Relaxed point defects in ZrTiO4 (P21212)

Each is one defect in a periodic cell, named by the atoms that it adds and removes. Nearby atoms may have rearranged, and its site needn't be the most stable one. Unless it was free, the lattice is the bulk crystal's, which may come from another functional.

One interstitial Fe atom (FeO64Ti16Zr16, charge +2), relaxed in r2SCAN:
97
Lattice="-9.4759 0 5.6482 -9.4759 0 -5.6482 0 -10.1929 5.6482" pbc="T T T"
O -10.585 -0.882 -3.528
Ti -9.472 -2.522 -3.227
Ti -11.889 -0.068 -2.409
Ti -7.097 -0.036 -2.376
O -10.715 -3.435 -2.101
O -12.975 -1.666 -2.101
O -8.232 -1.629 -2.096
O -8.119 -4.265 -0.861
O -15.57 -0.837 -0.862
O -10.781 -5.921 -0.843
O -12.856 -4.274 -0.838
O -10.835 -0.827 -0.837
O -6.063 -0.813 -0.844
Zr -11.846 -2.551 -0.388
Zr -7.099 -2.545 -0.421
Zr -9.465 -10.188 0.431
Zr -14.22 -5.094 0.426
Zr -9.435 -5.103 0.421
Zr -4.752 -5.104 0.431
Zr -9.47 -0.006 0.425
Zr -4.701 -0.017 0.446
O -13.181 -6.821 0.849
O -10.476 -3.394 0.842
O -13.213 -1.706 0.842
O -10.502 -8.448 0.857
O -8.342 -6.832 0.865
O -15.248 -3.371 0.851
O -5.771 -3.396 0.857
O -3.698 -1.754 0.86
O -17.919 -1.705 0.858
O -8.441 -1.729 0.853
O -13.069 -9.298 2.108
O -8.303 -9.215 2.106
Fe -7.108 -7.65 2.125
O -5.913 -6.082 2.105
O -15.348 -6.011 2.09
O -10.628 -6.004 2.085
O -17.827 -4.161 2.097
O -13.084 -4.176 2.107
O -8.351 -4.207 2.119
O -3.629 -4.218 2.12
O -15.34 -0.895 2.119
O -10.606 -0.925 2.107
O -5.863 -0.939 2.097
Ti -4.528 -7.671 2.433
Ti -14.186 -7.646 2.409
Ti -9.687 -7.618 2.431
Ti -9.474 -2.573 2.42
Ti -4.736 -2.575 2.419
Ti -14.22 -2.525 2.418
Ti -11.884 -5.074 3.235
Ti -16.567 -5.048 3.185
Ti -2.322 -5.03 3.24
Ti -7.125 -0.053 3.186
Ti -11.811 -0.027 3.236
Ti -7.115 -5.058 3.272
O -15.438 -8.584 3.5
O -6.006 -8.498 3.488
O -8.208 -6.799 3.486
O -17.729 -6.711 3.501
O -12.974 -6.739 3.539
O -10.726 -3.465 3.541
O -15.45 -3.438 3.534
O -8.24 -1.663 3.535
O -12.965 -1.636 3.54
O -10.749 -8.58 3.566
O -3.465 -6.715 3.568
O -5.984 -3.474 3.55
O -17.633 -9.388 4.768
O -12.909 -9.372 4.804
O -8.125 -9.36 4.807
O -3.418 -9.346 4.779
O -15.534 -5.909 4.768
O -10.794 -5.949 4.778
O -6.087 -5.935 4.807
O -12.871 -4.296 4.805
O -8.149 -4.29 4.804
O -10.818 -0.807 4.806
Zr -16.585 -7.648 5.006
Zr -11.843 -7.662 5.207
Zr -2.371 -7.63 5.207
Zr -7.116 -2.556 5.228
Zr -11.846 -2.549 5.205
Zr -7.11 -7.645 5.3
Zr -14.255 -10.191 6.069
Zr -9.514 -5.086 6.095
O -15.349 -8.464 6.512
O -10.509 -8.473 6.497
O -5.743 -8.49 6.49
O -13.188 -6.845 6.508
O -8.471 -6.803 6.492
O -10.516 -3.348 6.506
O -13.063 -9.29 7.733
O -8.343 -9.284 7.738
O -10.622 -5.995 7.757
Ti -9.504 -7.648 8.057
O -10.717 -8.555 9.187

One interstitial Fe atom (FeO64Ti16Zr16, charge +4, atomic moments summing to 2 μB), loosely relaxed in r2SCAN:
97
Lattice="-9.4759 0 5.6482 -9.4759 0 -5.6482 0 -10.1929 5.6482" pbc="T T T"
O -10.575 -0.863 -3.519
Ti -9.522 -2.525 -3.246
Ti -11.899 -0.079 -2.392
Ti -7.123 -0.176 -2.311
O -10.721 -3.432 -2.097
O -12.97 -1.669 -2.098
O -8.24 -1.645 -2.062
O -8.115 -4.263 -0.868
O -15.575 -0.839 -0.867
O -10.767 -5.925 -0.839
O -12.851 -4.272 -0.833
O -10.841 -0.829 -0.832
O -6.063 -0.821 -0.845
Zr -11.846 -2.551 -0.364
Zr -7.094 -2.581 -0.36
Zr -9.467 -10.175 0.407
Zr -14.222 -5.093 0.42
Zr -9.417 -5.102 0.416
Zr -4.749 -5.119 0.406
Zr -14.274 0 0.417
Zr -9.469 -0.007 0.421
Zr -4.68 -0.007 0.461
O -8.295 -6.885 0.841
O -10.46 -3.408 0.84
O -13.228 -1.693 0.84
O -10.481 -8.443 0.887
O -13.17 -6.812 0.858
O -15.254 -3.379 0.87
O -5.776 -3.446 0.896
O -3.698 -1.773 0.863
O -17.914 -1.655 0.898
O -8.435 -1.721 0.873
O -13.055 -9.299 2.097
O -8.212 -9.138 2.122
Fe -7.107 -7.647 2.11
O -6.002 -6.155 2.122
O -15.345 -6.009 2.086
O -10.634 -5.995 2.072
O -13.081 -4.163 2.108
O -8.339 -4.209 2.11
O -3.639 -4.237 2.129
O -17.83 -4.136 2.076
O -5.861 -0.963 2.077
O -15.352 -0.892 2.111
O -10.609 -0.938 2.108
Ti -14.168 -7.638 2.392
Ti -9.482 -2.58 2.419
Ti -4.692 -2.575 2.402
Ti -14.21 -2.52 2.417
Ti -4.441 -7.702 2.462
Ti -9.774 -7.59 2.461
Ti -11.903 -5.071 3.239
Ti -16.548 -4.998 3.159
Ti -7.143 -0.103 3.162
Ti -11.788 -0.03 3.24
Ti -2.315 -5.022 3.257
Ti -7.092 -4.925 3.336
O -6.03 -8.455 3.414
O -8.184 -6.839 3.412
O -15.422 -8.609 3.463
O -17.745 -6.685 3.464
O -10.727 -3.474 3.547
O -12.964 -1.627 3.546
O -10.761 -8.58 3.59
O -12.977 -6.736 3.551
O -3.453 -6.714 3.591
O -5.975 -3.457 3.584
O -15.447 -3.421 3.551
O -8.244 -1.681 3.552
O -17.632 -9.397 4.754
O -12.923 -9.369 4.809
O -8.119 -9.362 4.799
O -3.432 -9.325 4.762
Zr -16.584 -7.647 4.845
O -10.781 -5.97 4.761
O -15.535 -5.897 4.752
O -6.096 -5.932 4.799
O -12.87 -4.303 4.81
O -8.151 -4.28 4.802
O -10.819 -0.799 4.81
Zr -11.854 -7.664 5.224
Zr -2.36 -7.629 5.224
Zr -11.847 -2.55 5.183
Zr -7.109 -7.646 5.307
Zr -7.121 -2.52 5.289
Zr -9.534 -5.096 6.108
O -10.52 -8.481 6.506
O -5.729 -8.489 6.465
O -15.394 -8.408 6.489
O -13.209 -6.85 6.537
O -8.484 -6.805 6.467
O -10.514 -3.328 6.51
O -13.057 -9.299 7.721
O -8.345 -9.285 7.736
O -10.636 -5.995 7.746
Ti -9.522 -7.655 8.04
O -10.714 -8.558 9.199

One interstitial Fe atom (FeO64Ti16Zr16), loosely relaxed in r2SCAN:
97
Lattice="-9.4759 0 5.6482 -9.4759 0 -5.6482 0 -10.1929 5.6482" pbc="T T T"
O -10.6 -0.903 -3.536
Ti -9.441 -2.544 -3.235
O -10.705 -3.44 -2.106
O -8.262 -1.659 -2.107
O -13.001 -1.612 -2.095
O -12.877 -4.247 -0.869
O -15.58 -0.865 -0.89
O -6.092 -0.816 -0.856
O -10.823 -5.944 -0.825
O -8.118 -4.315 -0.845
O -10.865 -0.777 -0.826
Zr -7.149 -2.543 -0.484
Zr -11.784 -2.571 -0.444
Zr -4.787 -4.985 0.335
Zr -14.122 -0.115 0.258
Zr -14.195 -5.112 0.406
Zr -9.457 -5.147 0.426
Zr -9.47 -10.17 0.455
Zr -9.501 -0.009 0.463
Zr -4.774 -0.021 0.463
O -10.543 -8.461 0.818
O -13.205 -6.86 0.812
O -10.482 -3.414 0.835
O -5.776 -3.297 0.824
O -13.217 -1.849 0.78
O -8.432 -1.733 0.834
O -3.697 -1.709 0.843
O -8.426 -6.868 0.852
O -15.287 -3.429 0.857
O -17.923 -1.724 0.854
O -13.054 -9.287 2.007
O -6.013 -5.867 2.001
O -8.378 -9.27 2.1
O -15.342 -6.039 2.099
O -10.593 -6.011 2.106
O -17.828 -4.198 2.127
O -13.078 -4.244 2.081
O -8.358 -4.21 2.101
O -3.64 -4.171 2.081
O -10.535 -0.987 2.101
O -15.264 -0.94 2.104
O -5.873 -0.89 2.101
Ti -14.214 -7.646 2.431
Ti -9.491 -7.641 2.43
Ti -4.735 -7.279 2.377
Ti -14.259 -2.565 2.404
Ti -9.46 -2.579 2.417
Ti -4.753 -2.557 2.447
Fe -4.733 -9.297 2.865
Ti -11.843 -10.18 3.177
Ti -16.608 -5.16 3.216
Ti -11.844 -5.091 3.197
Ti -2.364 -5.036 3.211
Ti -11.801 -0.079 3.181
Ti -7.132 -0.012 3.221
Ti -7.115 -10.109 3.267
Ti -7.181 -5.102 3.253
O -10.731 -8.543 3.525
O -12.97 -6.736 3.518
O -10.701 -3.464 3.542
O -5.996 -3.451 3.541
O -12.933 -1.686 3.508
O -8.241 -1.647 3.538
O -15.437 -8.569 3.571
O -6.17 -8.447 3.624
O -17.703 -6.775 3.593
O -8.291 -6.723 3.578
O -3.456 -6.612 3.579
O -15.439 -3.509 3.558
O -3.647 -9.325 4.52
O -12.925 -9.304 4.651
O -17.592 -9.375 4.821
O -8.188 -9.367 4.842
O -15.541 -5.985 4.787
O -10.84 -5.936 4.812
O -6.097 -5.927 4.794
O -12.866 -4.254 4.764
O -8.182 -4.262 4.809
O -10.843 -0.785 4.844
Zr -11.854 -7.659 5.22
Zr -2.39 -7.654 5.154
Zr -7.124 -2.569 5.223
Zr -11.839 -2.536 5.209
Zr -16.505 -7.712 5.3
Zr -7.158 -7.634 5.295
Zr -9.522 -5.098 6.09
O -5.804 -8.493 6.525
O -10.454 -8.411 6.465
O -13.207 -6.736 6.466
O -10.52 -3.372 6.502
O -15.16 -8.629 6.619
O -8.444 -6.762 6.576
O -12.709 -9.554 7.393
O -8.362 -9.277 7.775
O -10.614 -5.99 7.782
Ti -9.483 -7.634 8.103
O -10.735 -8.558 9.178

One interstitial Fe atom (FeO64Ti16Zr16, charge +1, atomic moments summing to 3 μB), loosely relaxed in r2SCAN:
97
Lattice="-9.4759 0 5.6482 -9.4759 0 -5.6482 0 -10.1929 5.6482" pbc="T T T"
O -10.612 -0.906 -3.532
Ti -9.464 -2.533 -3.215
Ti -11.871 -0.037 -2.419
Ti -7.068 -0.034 -2.37
O -10.714 -3.449 -2.101
O -8.245 -1.667 -2.091
O -12.981 -1.65 -2.097
O -10.794 -5.916 -0.855
O -8.127 -4.278 -0.867
O -15.561 -0.831 -0.865
O -12.863 -4.272 -0.841
O -6.044 -0.865 -0.833
O -10.826 -0.822 -0.842
Zr -11.838 -2.55 -0.418
Zr -7.111 -2.554 -0.422
Zr -14.213 -5.091 0.43
Zr -9.456 -5.089 0.409
Zr -4.758 -5.113 0.448
Zr -14.223 -0.021 0.411
Zr -9.465 -0.006 0.42
Zr -4.722 -0.001 0.423
Zr -9.476 -10.18 0.458
O -13.185 -6.823 0.846
O -8.438 -6.834 0.813
O -15.247 -3.372 0.848
O -10.49 -3.373 0.847
O -13.186 -1.73 0.846
O -10.539 -8.457 0.859
O -5.768 -3.388 0.859
O -17.931 -1.713 0.859
O -8.44 -1.727 0.855
O -3.702 -1.732 0.861
O -13.081 -9.295 2.107
O -8.385 -9.285 2.126
Fe -7.108 -7.753 2.113
O -15.344 -6.006 2.095
O -10.652 -5.977 2.08
O -5.904 -6.035 2.122
O -17.822 -4.175 2.089
O -13.094 -4.181 2.113
O -8.352 -4.201 2.108
O -3.621 -4.194 2.118
O -15.325 -0.905 2.093
O -10.594 -0.916 2.113
O -5.866 -0.926 2.093
Ti -14.196 -7.656 2.408
Ti -4.541 -7.693 2.43
Ti -9.681 -7.583 2.423
Ti -9.486 -2.57 2.424
Ti -4.732 -2.551 2.415
Ti -14.215 -2.52 2.425
Ti -16.559 -5.05 3.187
Ti -11.898 -5.074 3.245
Ti -2.34 -5.051 3.227
Ti -7.134 -0.055 3.187
Ti -11.801 -0.025 3.243
Ti -7.101 -5.018 3.27
O -15.451 -8.581 3.49
O -8.253 -6.761 3.531
O -17.723 -6.719 3.489
O -12.982 -6.737 3.541
O -10.729 -3.459 3.545
O -15.451 -3.447 3.53
O -8.237 -1.664 3.534
O -12.962 -1.643 3.542
O -10.757 -8.567 3.56
O -5.912 -8.556 3.581
O -3.465 -6.707 3.563
O -5.982 -3.449 3.552
O -17.63 -9.401 4.781
O -12.895 -9.371 4.798
O -8.111 -9.365 4.817
O -3.395 -9.358 4.787
O -15.544 -5.908 4.779
O -10.81 -5.936 4.782
O -6.087 -5.914 4.811
O -12.886 -4.284 4.815
O -8.146 -4.263 4.8
O -10.812 -0.819 4.812
Zr -16.596 -7.653 5.013
Zr -11.848 -7.655 5.211
Zr -2.376 -7.628 5.201
Zr -11.846 -2.55 5.221
Zr -7.115 -2.535 5.245
Zr -7.104 -7.635 5.27
Zr -9.501 -5.09 6.08
O -15.235 -8.446 6.444
O -10.503 -8.471 6.489
O -5.754 -8.479 6.498
O -13.152 -6.813 6.518
O -8.463 -6.809 6.492
O -10.517 -3.368 6.501
O -13.041 -9.308 7.731
O -8.349 -9.289 7.747
O -10.613 -5.996 7.75
Ti -9.5 -7.641 8.05
O -10.712 -8.553 9.186

One interstitial Fe atom (FeO64Ti16Zr16, charge +3, atomic moments summing to 1 μB), loosely relaxed in r2SCAN:
97
Lattice="-9.4759 0 5.6482 -9.4759 0 -5.6482 0 -10.1929 5.6482" pbc="T T T"
O -10.582 -0.874 -3.523
Ti -9.496 -2.526 -3.237
Ti -11.896 -0.075 -2.4
Ti -7.109 -0.117 -2.345
O -10.719 -3.433 -2.099
O -12.971 -1.668 -2.098
O -8.237 -1.635 -2.081
O -8.118 -4.264 -0.865
O -15.572 -0.838 -0.863
O -10.777 -5.924 -0.842
O -12.853 -4.273 -0.837
O -10.837 -0.827 -0.836
O -6.066 -0.816 -0.847
Zr -11.845 -2.551 -0.371
Zr -7.099 -2.565 -0.39
Zr -9.465 -10.182 0.424
Zr -14.219 -5.096 0.425
Zr -9.429 -5.103 0.417
Zr -4.751 -5.116 0.423
Zr -9.47 -0.007 0.426
Zr -4.694 -0.007 0.454
O -8.329 -6.859 0.843
O -10.47 -3.402 0.842
O -13.219 -1.697 0.842
O -10.498 -8.448 0.874
O -13.173 -6.817 0.855
O -15.249 -3.375 0.859
O -5.771 -3.417 0.877
O -3.699 -1.76 0.861
O -17.918 -1.684 0.878
O -8.439 -1.726 0.862
O -13.064 -9.3 2.104
O -8.264 -9.179 2.121
Fe -7.107 -7.65 2.114
O -5.951 -6.119 2.122
O -15.346 -6.008 2.089
O -10.626 -6.002 2.082
O -13.082 -4.17 2.11
O -8.342 -4.206 2.112
O -3.632 -4.226 2.124
O -17.827 -4.148 2.086
O -5.862 -0.953 2.086
O -15.347 -0.895 2.113
O -10.608 -0.93 2.111
Ti -14.179 -7.642 2.398
Ti -9.724 -7.61 2.445
Ti -9.484 -2.572 2.419
Ti -4.714 -2.573 2.411
Ti -14.208 -2.527 2.417
Ti -4.493 -7.68 2.451
Ti -11.893 -5.073 3.239
Ti -16.554 -5.023 3.173
Ti -2.317 -5.024 3.248
Ti -7.136 -0.079 3.173
Ti -11.8 -0.027 3.24
Ti -7.102 -4.98 3.302
O -6.021 -8.488 3.446
O -8.189 -6.814 3.44
O -15.433 -8.599 3.48
O -17.735 -6.695 3.479
O -12.974 -6.739 3.543
O -10.727 -3.471 3.545
O -15.449 -3.427 3.542
O -8.241 -1.675 3.543
O -12.965 -1.63 3.545
O -10.754 -8.578 3.577
O -3.461 -6.714 3.578
O -5.977 -3.466 3.567
O -17.635 -9.395 4.759
O -12.914 -9.37 4.807
O -8.123 -9.365 4.81
O -3.423 -9.339 4.773
O -10.79 -5.955 4.772
O -15.533 -5.902 4.76
O -6.091 -5.93 4.81
O -12.874 -4.299 4.812
O -8.146 -4.288 4.799
O -10.816 -0.803 4.812
Zr -16.587 -7.648 4.917
Zr -11.848 -7.661 5.214
Zr -2.369 -7.63 5.214
Zr -11.845 -2.55 5.194
Zr -7.107 -7.647 5.295
Zr -7.118 -2.535 5.259
Zr -14.261 -10.19 6.066
Zr -9.522 -5.091 6.102
O -10.516 -8.476 6.501
O -5.738 -8.487 6.475
O -15.367 -8.434 6.494
O -13.194 -6.848 6.525
O -8.476 -6.806 6.474
O -10.516 -3.339 6.507
O -13.065 -9.291 7.732
O -8.344 -9.285 7.738
O -10.627 -5.994 7.751
Ti -9.512 -7.651 8.045
O -10.717 -8.554 9.192
